Relaxed structures from a DFT study of these cases:
- an inhibitor layer of FC6H4NH2 (bound by FC6H4NH2 → C6H5NF* + ½ H2) on bare W(110)
- a full inhibitor layer of FC6H4NH2 (bound by FC6H4NH2 → C6H5NF* + ½ H2) on bare W(110)

They can include metastable forms and reference structures, such as a clean host or a free molecule. Learned potentials proposed many of the starting structures, and made any amorphous part.

A slab (C18F3H15N3W84), relaxed in r2SCAN+rVV10 with the first 42 atoms held:
123
Lattice="12.9382 0 0 -5.9863 11.47 0 0 0 27.5" pbc="T T F"
W 3.862 0.273 6
W 11.586 0.819 6
W 6.373 1.365 6
W 1.159 1.912 6
W 8.883 2.458 6
W 3.669 3.004 6
W -1.545 3.55 6
W 6.179 4.096 6
W 0.965 4.643 6
W 8.69 5.189 6
W 3.476 5.735 6
W -1.738 6.281 6
W 5.986 6.827 6
W 0.772 7.374 6
W 8.497 7.92 6
W 3.283 8.466 6
W -1.931 9.012 6
W 5.793 9.558 6
W 0.579 10.104 6
W -4.635 10.651 6
W 3.09 11.197 6
W 0 0 8.235
W 7.724 0.546 8.235
W 2.51 1.092 8.235
W 10.235 1.639 8.235
W 5.021 2.185 8.235
W -0.193 2.731 8.235
W 7.531 3.277 8.235
W 2.317 3.823 8.235
W 10.042 4.37 8.235
W 4.828 4.916 8.235
W -0.386 5.462 8.235
W 7.338 6.008 8.235
W 2.124 6.554 8.235
W -3.09 7.101 8.235
W 4.635 7.647 8.235
W -0.579 8.193 8.235
W 7.145 8.739 8.235
W 1.931 9.285 8.235
W -3.283 9.832 8.235
W 4.441 10.378 8.235
W -0.772 10.924 8.235
W 3.838 0.27 10.435
W 0.794 7.38 10.445
W 3.29 8.481 10.426
W -4.649 10.628 10.445
W 11.588 0.802 10.48
W 6.365 1.365 10.513
W 1.141 1.896 10.478
W 8.865 2.464 10.489
W 3.654 3.006 10.459
W -1.555 3.521 10.479
W 6.164 4.103 10.466
W 0.955 4.622 10.466
W 8.68 5.188 10.488
W 3.48 5.739 10.473
W -1.737 6.271 10.485
W 6.015 6.826 10.455
W 8.525 7.906 10.463
W -1.927 9.025 10.482
W 5.802 9.556 10.46
W 0.597 10.119 10.512
W 3.081 11.211 10.499
W 2.496 1.117 12.568
W 4.953 2.207 12.615
W 2.275 3.811 12.635
W 4.793 4.895 12.613
W -0.389 5.415 12.599
W 7.322 6.042 12.604
W 2.112 6.519 12.578
W 1.974 9.284 12.646
W 10.206 1.607 12.677
W -0.244 2.782 12.728
W 7.45 3.291 12.736
W 10.011 4.432 12.741
W -3.026 7.178 12.71
W 4.604 7.589 12.686
W -0.444 8.174 12.671
W 7.162 8.724 12.671
W -3.252 9.79 12.67
W 4.489 10.3 12.69
W -0.906 11.013 12.743
W -5.916 11.446 12.722
W 7.754 0.561 12.862
N 11.488 2.186 14.386
N 1.52 10.402 14.404
C 10.183 2.685 14.59
C 0.208 9.832 14.591
C -2.22 10.19 14.646
C 9.133 1.618 14.749
C 6.324 7.659 14.671
C -2.457 8.692 14.684
C 7.735 2.071 14.81
C 4.866 7.593 14.799
C -1.254 7.849 14.819
C 4.171 8.864 14.765
C 6.277 10.147 14.776
N 6.923 11.373 14.843
H 11.789 1.368 14.941
C 7.481 3.483 14.947
C 9.935 4.092 14.901
C 8.531 4.439 14.897
C 0.046 8.425 14.893
C 7.012 8.915 14.863
C 4.829 10.154 14.856
C -0.875 10.763 14.862
H 6.814 6.755 15.042
H 3.164 8.787 15.152
H 2.093 10.418 15.247
H -2.989 10.737 15.194
H 7.013 1.453 15.334
H 8.278 5.427 15.271
H -1.41 6.874 15.266
H 0.878 7.846 15.277
H 7.971 8.92 15.348
H -5.101 11.281 15.273
H 9.4 0.835 15.457
H 4.402 10.904 15.512
H 5.262 0.073 15.602
F 6.345 3.853 15.616
H -2.337 4.618 15.576
F 4.381 6.662 15.703
F -3.296 8.359 15.801
